Relaxed structures from a DFT study of one Xe atom in hydrogenated amorphous silicon carbonitride (SiCN:H) with 21% H (modelled as Si46N32C26H28)

They can include metastable forms, forms that only their symmetry keeps from distorting, and reference structures, such as a clean host or a free molecule. Many lattices were held, and may come from another functional. Learned potentials proposed many of the starting structures, and made any amorphous part.

A cell of the film with one added Xe (26 C, 28 H, 32 N, 46 Si and 1 Xe atoms), relaxed in r2SCAN+rVV10:
133
Lattice="11.1336 0.1343 0.0898 0.134 11.1444 -0.0813 0.0886 -0.0813 11.3627" pbc="T T T"
H 3.042 3.251 0.137
Si 10.967 8.326 0.135
C 9.167 1.83 0.154
H 10.016 2.513 0.295
C 9.525 6.17 0.296
H 4.284 6.616 0.263
H 1.218 7.679 0.29
C 10.829 10.182 0.267
Si 7.729 5.939 0.414
C 4.606 10.687 0.447
H 0.989 1.708 0.452
Si 1.426 10.436 0.607
C 8.007 10.396 0.625
H 10.136 5.351 0.696
H 8.369 2.236 0.785
N 6.978 7.496 0.767
Si 3.345 1.146 1.032
Si 6.123 3.547 0.995
Si 6.284 0.113 1.081
Si 9.484 0.238 1.06
C 9.689 7.515 1.076
C 1.483 1.033 1.163
Si 3.971 8.877 1.213
N 6.268 1.876 1.516
N 7.485 4.557 1.476
Si 8.042 8.608 1.482
H 4.859 5.388 1.908
H 1 6.02 2.039
C 2.348 9.457 1.975
H 3.877 3.97 2.207
C 4.913 4.327 2.204
N 10.104 0.889 2.566
N 6.303 10.874 2.616
N 4.743 8.239 2.675
C 3.724 1.283 2.833
Si 10.116 7.178 2.776
Si 0.756 1.235 2.921
N 0.443 6.097 2.893
Si 5.509 1.246 2.997
N 9.82 3.76 3.126
Si 8.347 4.612 3.058
H 9.918 9.546 3.082
N 1.719 3.064 3.267
N 10.56 8.788 3.302
Si 5.834 9.456 3.347
Si 3.175 10.702 3.297
N 8.783 6.239 3.38
C 7.541 8.691 3.419
Si 1.05 9.211 3.451
Si 9.556 2.084 3.612
H 8.126 9.503 3.846
C 1.424 10.941 3.929
Si 0.314 3.804 3.999
Si 5.528 4.547 4.03
N 3.048 6.084 4.048
Si 4.333 7.258 4.098
Si 3.092 2.486 4.159
Si 1.395 6.471 4.286
Si 7.59 7.035 4.344
C 5.861 6.335 4.4
N 11.02 2.285 4.548
C 4.521 10.196 4.468
N 5.776 1.495 4.637
C 7.233 3.953 4.564
N 1.412 8.124 4.76
N 8.656 1.538 5.008
C 4.263 3.761 5.227
Si 7.119 2.222 5.327
Si 4.543 0.609 5.506
N 2.934 1.375 5.544
Si 2.962 5.011 5.454
C 0.991 5.055 5.474
H 5.816 6.213 5.495
Si 1.529 0.302 5.723
C 4.04 7.896 5.938
H 6.446 8.848 5.893
Si 10.068 2.049 5.961
N 8.177 6.489 5.952
Si 5.063 9.362 6.013
H 10.164 4.418 6.15
Si 7.83 4.777 6.223
Si 2.314 8.41 6.212
Xe 8.777 9.892 6.227
N 0.132 0.913 6.595
C 9.458 3.717 6.617
H 4.359 7.086 6.598
N 2.266 10.105 6.609
H 3.237 5.603 6.783
H 7.866 7.024 6.764
N 6.445 2.164 6.972
Si 5.284 3.497 7.026
C 5.065 10.941 7.034
H 10.442 8.211 7.05
Si 0.809 5.592 7.417
N 6.516 4.692 7.484
C 1.581 7.366 7.614
Si 3.33 10.776 7.841
Si 6.207 0.815 8.062
H 1.752 4.642 8.078
H 2.345 1.969 8.203
Si 11.293 8.56 8.197
H 8.622 0.246 8.28
Si 0.309 0.704 8.281
N 4.297 3.241 8.428
Si 9.85 3.759 8.395
H 2.373 7.263 8.372
H 3.434 3.784 8.452
C 2.109 0.994 8.637
N 10.5 5.381 8.608
N 11.172 10.303 8.637
N 10.383 2.119 8.944
C 7.83 0.546 8.973
N 3.805 9.667 9.057
N 8.429 3.597 9.343
Si 6.985 4.536 9.264
N 5.29 0.913 9.569
H 3.041 9.326 9.638
H 2.299 1.081 9.711
C 10.47 7.999 9.739
Si 8.822 1.957 9.756
Si 9.575 6.404 9.776
C 7.431 6.18 9.913
N 6.481 9.283 9.876
Si 10.168 9.814 9.934
Si 4.799 2.522 9.962
Si 5.053 10.391 10.03
Si 7.961 10.213 10.076
H 3.725 7.55 10.34
N 6.015 3.626 10.551
Si 6.304 7.648 10.571
H 2.269 10.04 10.749
C 4.463 7.524 11.149
N 3.678 2.349 11.242

A cell of the film with one added Xe (26 C, 28 H, 32 N, 46 Si and 1 Xe atoms), relaxed in r2SCAN+rVV10:
133
Lattice="11.1336 0.1343 0.0898 0.134 11.1444 -0.0813 0.0886 -0.0813 11.3627" pbc="T T T"
H 3.203 3.049 0.067
H 1.207 1.353 0.177
C 9.462 6.303 0.226
H 4.247 6.696 0.283
H 10.241 5.551 0.397
H 8.47 1.424 0.495
Si 7.72 5.849 0.476
C 10.882 10.117 0.514
C 4.844 10.59 0.504
Si 1.534 10.059 0.59
C 1.69 0.696 0.914
N 6.905 7.332 0.939
Si 3.529 0.95 0.971
Si 6.268 3.427 1.009
C 9.568 7.569 1.058
C 8.26 9.996 1.067
Si 6.685 11.079 1.096
Si 4.15 8.863 1.366
N 6.459 1.754 1.528
N 7.606 4.459 1.499
H 4.994 5.282 1.822
H 0.941 6.214 1.807
Si 7.888 8.362 1.863
C 2.481 9.329 2.044
Si 9.878 10.519 1.957
H 3.989 3.896 2.155
C 5.031 4.238 2.18
N 10.268 0.906 2.575
Si 0.954 1.076 2.623
N 0.608 6.724 2.622
Si 10.109 7.316 2.695
N 6.467 10.819 2.739
C 3.822 1.179 2.773
N 4.901 8.264 2.816
Si 5.608 1.187 2.983
N 1.648 2.731 3.004
N 9.906 3.663 3.087
Si 8.467 4.564 3.088
N 10.435 9.148 3.187
Si 3.247 10.65 3.339
N 8.87 6.24 3.427
Si 1.156 9.153 3.425
Si 5.913 9.477 3.553
Si 9.727 2.03 3.705
C 7.537 8.617 3.776
Si 0.402 3.627 3.889
N 3.095 6.184 3.946
C 1.474 10.906 3.87
Si 3.087 2.404 4.019
Si 5.563 4.516 4.021
Si 1.409 6.469 4.107
H 10.098 9.382 4.131
Si 4.367 7.279 4.195
H 8.204 9.389 4.168
C 5.864 6.29 4.51
Si 7.625 6.934 4.496
N 5.792 1.514 4.622
C 7.296 3.949 4.564
C 4.553 10.207 4.553
N 11.085 2.3 4.74
N 1.245 8.103 4.802
C 1.027 4.914 4.916
N 8.717 1.463 5.024
C 4.227 3.741 5.112
Si 2.848 4.966 5.249
Si 7.187 2.195 5.281
Si 4.524 0.658 5.503
N 2.893 1.392 5.457
H 5.793 6.098 5.597
Si 1.444 0.363 5.675
C 3.868 7.936 6.039
Si 10.062 2.101 6.061
H 10.231 4.472 6.079
N 8.212 6.462 6.069
Si 4.964 9.384 6.148
H 6.381 8.889 6.199
Si 7.859 4.747 6.258
Si 2.078 8.484 6.315
C 9.494 3.824 6.608
H 2.963 5.588 6.568
N 2.222 10.204 6.636
N 11.169 0.945 6.736
H 4.189 7.095 6.651
H 7.804 6.99 6.844
N 6.55 2.146 6.918
Si 5.329 3.418 6.983
H 10.133 9.414 7.037
C 5.002 11.041 7.051
H 8.707 0.1 7.523
N 6.486 4.666 7.47
H 2.337 2.048 7.843
Si 6.31 0.746 7.938
H 1.353 4.976 7.869
C 1.104 7.861 7.878
Si 3.309 10.897 7.859
Si 0.351 0.937 8.31
C 8.059 0.285 8.393
N 4.447 2.957 8.399
H 3.477 3.247 8.422
Si 9.805 3.962 8.378
Si 10.79 9.171 8.353
C 2.15 1.213 8.524
Si 0.668 6.107 8.53
H 1.845 8.116 8.662
N 10.168 5.614 8.761
N 10.462 2.389 8.855
Xe 3.871 5.924 8.954
N 11.101 10.764 9.111
N 8.335 3.564 9.189
N 3.852 9.919 9.171
Si 6.915 4.503 9.261
Si 8.816 1.925 9.381
H 2.418 1.513 9.538
C 9.459 8.412 9.508
Si 8.268 9.921 9.532
N 5.723 0.834 9.621
Si 9.138 6.591 9.765
H 3.119 9.639 9.825
N 6.657 9.254 9.938
Si 5.01 2.367 9.962
C 7.283 6.13 10
H 1.094 6.217 9.96
Si 5.274 10.391 10.068
N 6.076 3.565 10.582
H 3.775 7.893 10.564
Si 10.186 11.052 10.562
Si 6.325 7.641 10.716
H 2.128 9.247 10.769
C 9.307 1.522 11.09
N 3.846 2.146 11.186
C 4.528 7.64 11.304
Si 9.678 8.9 11.334
H 9.962 2.335 11.415

A cell of the film with one added Xe (26 C, 28 H, 32 N, 46 Si and 1 Xe atoms), relaxed in r2SCAN+rVV10:
133
Lattice="11.1336 0.1343 0.0898 0.134 11.1444 -0.0813 0.0886 -0.0813 11.3627" pbc="T T T"
H 1.141 1.599 0.184
C 9.398 6.303 0.261
H 4.183 6.73 0.299
H 10.139 5.51 0.419
H 8.378 1.551 0.53
Si 7.659 5.893 0.504
C 10.892 10.05 0.51
Si 1.504 10.303 0.476
C 4.792 10.666 0.45
C 1.61 0.91 0.897
Si 3.469 1.054 0.925
N 6.932 7.442 0.89
Si 6.217 3.447 0.993
C 9.608 7.583 1.061
C 8.226 10.256 1.098
Si 6.634 11.155 1.132
Si 4.109 8.953 1.267
N 7.551 4.483 1.509
N 6.402 1.796 1.567
Si 7.997 8.533 1.649
H 4.925 5.284 1.83
H 0.921 6.042 1.836
C 2.457 9.5 1.889
Si 9.833 10.546 1.895
H 3.934 3.879 2.12
C 4.972 4.23 2.151
N 10.254 0.928 2.577
Si 0.904 1.184 2.591
N 0.675 6.724 2.554
C 3.755 1.304 2.739
Si 10.16 7.288 2.693
N 4.838 8.283 2.713
N 6.233 10.829 2.738
Si 5.519 1.242 2.989
N 1.582 2.817 3.045
Si 8.449 4.549 3.08
N 9.887 3.65 3.155
N 10.461 9.098 3.2
Si 3.19 10.783 3.191
Si 1.149 9.252 3.252
N 8.914 6.223 3.379
Si 5.864 9.423 3.48
C 7.543 8.636 3.651
Si 9.722 2.01 3.756
C 1.448 10.983 3.806
N 3.191 6.157 3.904
Si 3.028 2.491 4.024
Si 0.357 3.679 3.962
Si 5.566 4.471 3.975
Si 1.531 6.533 4.027
Si 4.501 7.212 4.03
H 10.143 9.343 4.148
H 8.154 9.433 4.087
C 5.963 6.231 4.333
Si 7.674 6.947 4.389
C 7.275 3.894 4.546
C 4.296 10.166 4.547
N 5.722 1.454 4.644
N 1.593 8.238 4.571
N 11.081 2.316 4.832
C 1.055 5.016 4.89
N 8.694 1.442 5.054
C 4.233 3.771 5.127
Si 2.873 5.016 5.249
Si 7.144 2.158 5.278
H 5.859 6.105 5.426
Si 4.388 0.681 5.498
N 2.811 1.479 5.454
Si 2.837 9.027 5.492
Si 1.342 0.461 5.63
C 4.272 7.981 5.867
N 8.186 6.464 5.995
Si 10.01 2.083 6.134
H 6.77 9.261 6.07
Si 5.295 9.48 6.097
H 10.219 4.481 6.161
Si 7.831 4.749 6.241
H 3 5.725 6.517
H 4.302 7.14 6.549
N 2.253 10.242 6.539
C 9.459 3.834 6.648
N 11.094 0.864 6.767
H 7.836 7.021 6.776
N 6.521 2.17 6.907
Si 5.304 3.444 6.954
C 5.002 11.062 7
H 11.184 8.803 7.272
H 8.793 11.181 7.412
N 6.461 4.688 7.451
H 1.26 5.757 7.773
Si 3.298 10.851 7.817
Si 6.297 0.764 7.909
H 2.253 1.974 7.922
C 7.995 0.208 8.354
Si 0.263 0.795 8.367
N 4.392 2.993 8.359
H 3.432 3.317 8.391
Si 9.728 3.867 8.438
C 2.086 1.096 8.554
Si 10.958 8.993 8.721
N 10.385 2.287 8.849
Xe 3.89 6.05 8.829
N 10.133 5.446 8.984
N 3.906 9.814 9.048
Si 0.631 5.875 9.104
N 8.234 3.446 9.17
N 10.965 10.686 9.207
Si 6.876 4.466 9.258
Si 8.746 1.812 9.384
C 9.375 8.353 9.488
Si 8.215 9.834 9.537
N 5.659 0.851 9.566
H 2.356 1.365 9.577
H 3.182 9.425 9.647
Si 9.048 6.553 9.784
C 0.749 7.625 9.807
Si 4.957 2.387 9.913
N 6.587 9.235 9.923
C 7.218 6.09 10.018
Si 5.246 10.396 10.021
H 1.315 4.94 10.055
H 1.794 7.763 10.094
H 3.75 7.879 10.518
N 6.017 3.566 10.576
H 2.185 9.78 10.588
Si 6.287 7.65 10.689
Si 9.863 10.857 10.691
C 9.219 1.452 11.114
N 3.779 2.207 11.118
Si 10.563 8.348 11.122
H 9.976 2.206 11.344
H 3.208 3.029 11.311
C 4.488 7.654 11.278

A cell of the film (26 C, 28 H, 32 N and 46 Si atoms), relaxed in r2SCAN+rVV10:
132
Lattice="11.1336 0.1343 0.0898 0.134 11.1444 -0.0813 0.0886 -0.0813 11.3627" pbc="T T T"
H 1.131 1.616 0.183
C 9.403 6.303 0.249
H 4.251 6.608 0.176
H 10.129 5.502 0.433
C 4.769 10.636 0.402
H 8.374 1.553 0.504
Si 7.658 5.899 0.472
C 10.882 10.074 0.503
Si 1.494 10.326 0.46
N 6.921 7.457 0.831
C 1.596 0.93 0.9
Si 3.459 1.052 0.911
Si 6.22 3.448 0.984
C 9.609 7.582 1.054
C 8.214 10.26 1.075
Si 6.612 11.139 1.096
Si 4.064 8.869 1.163
N 6.391 1.784 1.543
N 7.554 4.491 1.494
Si 7.987 8.533 1.616
H 4.923 5.283 1.824
H 0.896 5.977 1.89
C 2.442 9.48 1.853
Si 9.815 10.567 1.883
H 3.936 3.873 2.111
C 4.972 4.23 2.147
N 10.236 0.944 2.585
Si 0.896 1.2 2.594
N 0.653 6.671 2.598
N 4.79 8.224 2.647
C 3.748 1.295 2.728
Si 10.15 7.283 2.692
N 6.187 10.803 2.691
Si 5.515 1.226 2.967
N 1.58 2.836 3.066
Si 8.443 4.556 3.077
N 9.889 3.668 3.189
N 10.448 9.092 3.189
Si 1.136 9.245 3.235
Si 3.186 10.762 3.161
N 8.896 6.23 3.372
Si 5.812 9.387 3.414
C 7.506 8.632 3.604
Si 9.714 2.023 3.774
C 1.445 10.978 3.782
Si 3.035 2.491 4.023
Si 0.364 3.685 4.008
Si 5.552 4.476 3.973
N 3.168 6.142 3.992
Si 4.475 7.202 4.034
H 8.099 9.446 4.034
Si 1.508 6.515 4.081
H 10.134 9.336 4.139
C 5.945 6.238 4.331
Si 7.654 6.958 4.371
C 7.263 3.905 4.539
C 4.293 10.129 4.517
N 5.73 1.435 4.622
N 1.576 8.239 4.565
N 11.081 2.311 4.846
C 1.053 5.008 4.983
N 8.681 1.467 5.077
C 4.229 3.765 5.129
Si 7.121 2.175 5.282
Si 2.876 5.005 5.345
N 2.817 1.462 5.437
H 5.843 6.116 5.425
Si 4.391 0.659 5.47
Si 2.824 9.021 5.485
Si 1.337 0.462 5.612
C 4.243 7.971 5.903
N 8.173 6.49 5.981
H 6.757 9.234 6.032
H 10.207 4.502 6.141
Si 5.285 9.46 6.085
Si 10.005 2.093 6.153
Si 7.82 4.772 6.231
N 2.246 10.246 6.519
C 9.451 3.862 6.646
H 4.253 7.147 6.617
H 3.102 5.603 6.694
N 11.094 0.86 6.761
H 7.781 7.035 6.751
N 6.461 2.198 6.908
Si 5.266 3.493 6.956
C 5.002 11.049 6.973
H 11.229 8.791 7.28
N 6.44 4.726 7.436
H 8.638 0.069 7.481
Si 3.294 10.844 7.793
Si 6.274 0.78 7.893
H 2.334 2.005 7.995
H 1.656 5.569 8.195
C 7.981 0.24 8.347
Si 0.285 0.801 8.354
N 4.351 3.173 8.402
Si 9.769 3.891 8.431
H 3.521 3.755 8.52
C 2.108 1.093 8.557
Si 10.991 8.989 8.725
N 10.397 2.294 8.826
N 10.262 5.442 9.003
N 3.904 9.78 9.002
N 8.259 3.482 9.154
Si 6.875 4.475 9.23
N 10.985 10.69 9.196
Si 0.739 5.844 9.328
Si 8.752 1.839 9.364
N 5.583 0.886 9.518
C 9.4 8.358 9.48
Si 8.224 9.842 9.514
H 2.363 1.293 9.599
H 3.2 9.344 9.591
Si 9.103 6.546 9.76
C 0.785 7.651 9.844
Si 4.923 2.439 9.904
N 6.588 9.248 9.876
C 7.255 6.094 9.969
Si 5.226 10.4 9.975
H 1.819 7.822 10.157
H 3.774 7.618 10.276
H 1.268 5.042 10.486
N 6.026 3.58 10.569
Si 6.297 7.637 10.609
H 2.195 9.858 10.561
Si 9.872 10.871 10.662
C 9.219 1.464 11.091
N 3.772 2.23 11.131
C 4.469 7.534 11.113
Si 10.568 8.368 11.129
H 9.974 2.217 11.333
H 3.181 3.034 11.34

A cell of the film with one added Xe (26 C, 28 H, 32 N, 46 Si and 1 Xe atoms), relaxed in r2SCAN+rVV10:
133
Lattice="11.3335 0.0023 -0.0803 0.0021 11.3326 0.0532 -0.0801 0.0533 11.3846" pbc="T T T"
C 6.981 3.193 0.139
N 0.34 1.219 0.29
H 0.045 5.251 0.334
Xe 5.646 7.372 0.281
Si 3.276 4.571 0.644
H 6.88 4.125 0.695
H 4.757 4.513 0.733
Si 10.414 4.25 0.77
H 2.697 10.926 0.815
H 8.306 5.625 1.028
C 2.585 2.915 1.054
N 7.097 0.05 1.246
N 4.913 1.451 1.327
N 9.239 1.461 1.324
Si 6.544 1.777 1.421
C 9.887 9.967 1.432
H 1.636 3.198 1.545
Si 10.908 1.513 1.701
C 8.978 5.048 1.671
Si 8.7 11.221 1.928
N 11.122 3.258 1.989
H 1.575 5.754 2.034
C 2.625 5.462 2.189
H 10.307 9.329 2.216
Si 3.733 2.197 2.316
H 9.494 5.806 2.298
H 3.173 6.388 2.416
H 6.594 8.294 2.471
H 1.972 0.634 2.836
N 7.051 2.602 2.813
N 2.979 0.776 2.894
Si 8.04 4.111 3.03
H 6.047 5.368 2.99
H 8.263 8.354 3.003
H 2.324 8.56 3.31
C 7.223 8.361 3.357
C 11.197 1.041 3.559
N 4.217 3.358 3.637
Si 10.912 2.985 3.667
C 8.304 11.278 3.74
Si 2.758 4.414 3.836
C 6.73 5.15 3.839
N 4.955 10.006 3.919
Si 7.882 1.791 4.123
Si 6.785 10.031 4.101
Si 3.778 11.325 4.244
C 9.137 3.232 4.283
N 2.516 8.527 4.312
Si 10.122 11.061 4.445
C 1.323 3.368 4.539
Si 6.927 6.959 4.56
Si 5.69 3.684 4.673
H 4.667 1.002 4.802
H 2.433 6.498 4.759
Si 4.214 8.691 4.833
N 10.866 9.445 4.856
Si 1.208 1.434 4.976
N 2.943 5.649 5.048
N 5.234 7.258 5.097
N 6.739 2.269 5.417
Si 1.331 9.313 5.433
C 2.256 11.201 5.38
N 8.329 7.264 5.644
Si 9.848 8.261 5.835
N 6.931 10.132 5.821
N 10.497 4.788 5.934
N 9.689 0.233 5.982
Si 9.017 3.955 6.018
Si 4.312 6.045 5.978
H 10.904 7.275 6.016
Si 0.643 3.887 6.228
N 5.144 4.561 6.16
H 10.59 5.624 6.5
C 4.079 9.303 6.532
C 0.472 2.052 6.642
Si 8.384 10.612 6.612
H 3.307 3.116 6.73
N 7.773 4.924 6.873
N 1.522 8.532 6.939
Si 5.673 10.079 7
Si 3.069 10.843 6.996
Si 10.193 1.468 7.072
Si 7.376 1.924 7.064
N 8.956 2.627 7.092
Si 8.407 6.469 7.233
H 1.598 5.843 7.4
C 9.154 9.133 7.399
Si 6.232 4.387 7.483
H 9.825 6.454 7.628
N 3.843 6.666 7.641
Si 3.047 8.301 7.636
N 7.709 0.329 7.697
C 1.194 4.882 7.726
C 4.63 0.075 7.818
C 3.174 2.754 7.755
Si 1.647 1.69 8.024
H 10.093 9.401 7.952
C 6.242 2.731 8.162
H 0.248 5.106 8.243
Si 4.636 1.818 8.331
C 1.771 11.181 8.307
N 6.203 9.271 8.456
N 7.73 7.047 8.702
C 10.322 0.833 8.841
Si 7.824 8.748 8.784
Si 0.12 10.781 8.846
Si 2.215 3.939 8.921
Si 8.662 0.166 9.142
N 5.597 4.942 9.102
Si 4.172 5.822 9.065
H 6.951 6.549 9.122
Si 4.872 10.032 9.248
N 3.35 9.06 9.318
H 7.119 1.665 9.536
C 1.283 2.546 9.649
Si 5.914 3.281 9.932
Si 2.133 10.2 9.919
N 4.608 2.106 10.08
C 8.461 9.862 10.146
C 7.764 1.172 10.247
Si 10.962 2.084 10.166
C 2.88 5.252 10.218
H 2.031 5.955 10.182
N 0.364 9.793 10.192
N 5.424 10.746 10.693
N 9.863 3.299 10.762
Si 7.096 10.957 11.045
C 2.763 0.08 11.143
H 10.226 7.907 11.103
Si 4.454 0.766 11.184
Si 1.861 1.711 11.23
Si 10.084 9.389 11.156
Si 8.513 2.383 11.325

A cell of the film with one added Xe (26 C, 28 H, 32 N, 46 Si and 1 Xe atoms), relaxed in r2SCAN+rVV10:
133
Lattice="11.3335 0.0023 -0.0803 0.0021 11.3326 0.0532 -0.0801 0.0533 11.3846" pbc="T T T"
C 6.927 3.214 0.129
H 10.315 8.059 0.113
N 0.317 1.186 0.204
H 0.302 4.994 0.401
Si 2.683 4.59 0.599
H 6.823 4.154 0.683
Si 10.506 4.092 0.822
H 2.669 10.948 0.805
C 2.525 2.874 1.042
H 8.467 5.576 1.008
Xe 4.199 8.268 1.175
N 7.047 0.029 1.268
N 4.887 1.453 1.315
N 9.169 1.544 1.348
Si 6.515 1.794 1.415
C 10.167 10.44 1.445
Si 10.852 1.132 1.646
H 1.55 3.026 1.643
C 9.094 4.989 1.689
N 11.198 3.053 1.971
Si 8.629 11.325 1.967
H 10.55 9.722 2.188
Si 3.718 2.193 2.312
C 2.513 5.421 2.268
H 9.597 5.73 2.344
H 1.58 6.006 2.31
H 3.307 6.156 2.43
H 6.712 8.222 2.412
N 7.021 2.594 2.821
H 1.956 0.645 2.873
N 2.97 0.765 2.891
Si 8.072 4.074 3.027
H 6.078 5.355 2.975
H 8.317 8.333 3.127
H 2.303 8.514 3.345
C 7.242 8.335 3.363
C 11.192 0.93 3.6
Si 10.915 2.835 3.626
N 4.199 3.361 3.611
C 6.754 5.129 3.829
C 8.276 11.264 3.769
Si 2.711 4.349 3.89
N 4.951 10.002 3.968
Si 7.855 1.773 4.133
Si 6.767 10.005 4.122
C 9.146 3.171 4.271
N 2.501 8.49 4.344
Si 3.768 11.319 4.258
C 1.299 3.292 4.549
Si 10.107 11 4.493
Si 6.913 6.93 4.579
Si 5.686 3.675 4.667
H 4.641 1.013 4.811
H 2.396 6.446 4.797
Si 4.206 8.657 4.859
N 10.84 9.38 4.882
Si 1.185 1.374 5.01
N 2.922 5.603 5.07
N 5.215 7.215 5.106
N 6.719 2.245 5.413
C 2.253 11.165 5.395
Si 1.322 9.272 5.462
N 8.307 7.236 5.681
N 6.94 10.072 5.843
N 10.477 4.754 5.935
Si 9.834 8.207 5.883
N 9.681 0.167 6.02
Si 9 3.919 6.007
Si 4.279 6.01 6.039
H 10.895 7.229 6.074
Si 0.619 3.848 6.223
N 5.133 4.527 6.15
H 10.566 5.576 6.52
C 4.077 9.268 6.55
C 0.446 2.017 6.652
H 3.313 3.079 6.71
Si 8.376 10.557 6.657
N 7.75 4.881 6.876
N 1.519 8.512 6.973
Si 5.673 10.036 7.016
Si 3.066 10.802 7.008
Si 10.171 1.435 7.072
Si 7.357 1.886 7.061
N 8.934 2.586 7.076
Si 8.379 6.418 7.267
H 1.596 5.822 7.361
Si 6.196 4.346 7.498
C 9.153 9.089 7.452
N 7.691 0.293 7.718
C 3.17 2.725 7.736
C 1.2 4.865 7.703
H 9.801 6.397 7.652
N 3.844 6.633 7.685
Si 3.057 8.25 7.652
C 4.625 0.042 7.822
Si 1.638 1.685 8.017
H 10.096 9.354 7.998
C 6.232 2.679 8.153
H 0.262 5.089 8.236
Si 4.626 1.788 8.321
C 1.753 11.171 8.304
N 6.214 9.252 8.486
N 7.726 7.007 8.749
C 10.298 0.82 8.836
Si 7.826 8.708 8.837
Si 0.102 10.778 8.828
Si 2.251 3.95 8.896
N 5.59 4.884 9.089
Si 8.643 0.165 9.162
H 6.963 6.5 9.193
Si 4.349 6.054 9.265
N 3.329 9.071 9.31
Si 4.867 10.01 9.254
H 7.09 1.645 9.555
C 1.271 2.562 9.618
Si 5.882 3.29 9.895
Si 2.128 10.204 9.904
N 4.582 2.101 10.068
Si 10.946 2.088 10.126
H 2.136 6.046 10.13
H 4.863 7.172 10.063
C 2.883 5.227 10.223
N 0.343 9.804 10.195
C 8.472 9.855 10.202
C 7.751 1.177 10.271
N 5.421 10.75 10.686
N 9.86 3.3 10.753
C 2.753 0.078 11.127
Si 7.082 10.959 11.061
Si 4.439 0.77 11.164
Si 1.829 1.687 11.173
Si 10.164 9.568 11.197
Si 8.483 2.427 11.324

A cell of the film with one added Xe (26 C, 28 H, 32 N, 46 Si and 1 Xe atoms), relaxed in r2SCAN+rVV10:
133
Lattice="11.3335 0.0023 -0.0803 0.0021 11.3326 0.0532 -0.0801 0.0533 11.3846" pbc="T T T"
C 6.949 3.203 0.129
H 10.325 8.044 0.113
N 0.336 1.164 0.199
H 0.331 4.965 0.39
Si 2.724 4.579 0.559
Xe 6.266 6.942 0.558
H 6.86 4.133 0.696
Si 10.545 4.06 0.817
H 2.696 10.91 0.8
C 2.549 2.871 1.028
H 8.562 5.562 1.02
N 7.068 0.019 1.274
N 4.909 1.44 1.315
N 9.191 1.533 1.351
Si 6.536 1.783 1.417
C 10.181 10.424 1.446
Si 10.875 1.117 1.644
H 1.571 3.026 1.632
C 9.159 4.957 1.705
N 11.239 3.019 1.962
Si 8.648 11.315 1.971
C 2.587 5.467 2.199
H 1.64 6.029 2.233
H 10.564 9.706 2.189
Si 3.74 2.192 2.301
H 3.374 6.227 2.329
H 9.675 5.683 2.366
H 6.619 8.348 2.536
N 7.041 2.59 2.823
H 1.974 0.646 2.864
N 2.987 0.77 2.887
Si 8.105 4.066 3.028
H 6.106 5.337 2.992
H 8.297 8.355 3.07
H 2.359 8.557 3.308
C 7.253 8.372 3.416
C 11.214 0.916 3.596
Si 10.94 2.82 3.619
N 4.228 3.366 3.587
Si 2.745 4.366 3.841
C 6.792 5.125 3.836
C 8.296 11.266 3.775
N 4.971 9.993 3.941
Si 7.879 1.769 4.134
Si 6.791 10.026 4.15
Si 3.789 11.313 4.244
C 9.174 3.156 4.269
N 2.532 8.495 4.312
C 1.329 3.297 4.523
Si 10.125 10.997 4.495
Si 6.94 6.934 4.585
Si 5.715 3.667 4.656
H 2.429 6.466 4.738
H 4.669 1.001 4.8
Si 4.233 8.658 4.844
N 10.858 9.378 4.875
Si 1.212 1.37 4.994
N 2.937 5.614 5.018
N 5.235 7.211 5.09
N 6.744 2.242 5.415
Si 1.344 9.273 5.436
C 2.278 11.161 5.386
N 8.339 7.23 5.68
N 10.494 4.754 5.911
Si 9.856 8.209 5.884
N 6.945 10.095 5.864
N 9.696 0.165 6.02
Si 9.019 3.914 6
Si 4.287 6.001 5.997
N 5.141 4.519 6.131
H 10.918 7.235 6.091
Si 0.639 3.846 6.197
H 10.592 5.582 6.486
C 4.099 9.265 6.54
C 0.465 2.015 6.632
H 3.336 3.057 6.704
Si 8.391 10.563 6.664
N 7.76 4.875 6.862
N 1.537 8.507 6.941
Si 5.682 10.035 7.034
Si 3.083 10.792 7.005
Si 10.19 1.435 7.066
Si 7.376 1.889 7.067
N 8.955 2.589 7.079
Si 8.404 6.405 7.258
H 1.618 5.806 7.355
Si 6.202 4.345 7.484
C 9.169 9.09 7.451
N 3.82 6.609 7.617
Si 3.067 8.24 7.624
N 7.708 0.297 7.726
C 3.184 2.703 7.729
C 1.211 4.848 7.683
H 9.821 6.375 7.656
C 4.636 11.36 7.896
Si 1.65 1.666 8.001
H 10.111 9.357 7.999
C 6.242 2.682 8.152
H 0.27 5.072 8.211
Si 4.641 1.775 8.328
C 1.758 11.154 8.292
N 6.225 9.241 8.498
N 7.737 7 8.728
C 10.311 0.811 8.83
Si 7.842 8.7 8.833
Si 0.109 10.766 8.824
Si 2.249 3.922 8.877
N 5.587 4.894 9.077
H 6.952 6.5 9.141
Si 8.657 0.157 9.167
Si 4.3 6.026 9.191
N 3.33 9.058 9.304
Si 4.872 9.985 9.275
H 7.098 1.633 9.562
C 1.284 2.535 9.608
Si 5.893 3.291 9.896
H 4.649 7.229 9.91
Si 2.137 10.192 9.898
N 4.606 2.083 10.074
Si 10.962 2.066 10.121
H 2.125 6.011 10.101
C 2.874 5.194 10.184
N 0.352 9.791 10.19
C 8.49 9.844 10.201
C 7.757 1.159 10.276
N 9.88 3.278 10.75
N 5.427 10.704 10.721
C 2.77 0.057 11.126
Si 7.094 10.937 11.07
Si 4.458 0.746 11.171
Si 1.847 1.67 11.169
Si 10.177 9.555 11.196
Si 8.501 2.41 11.324
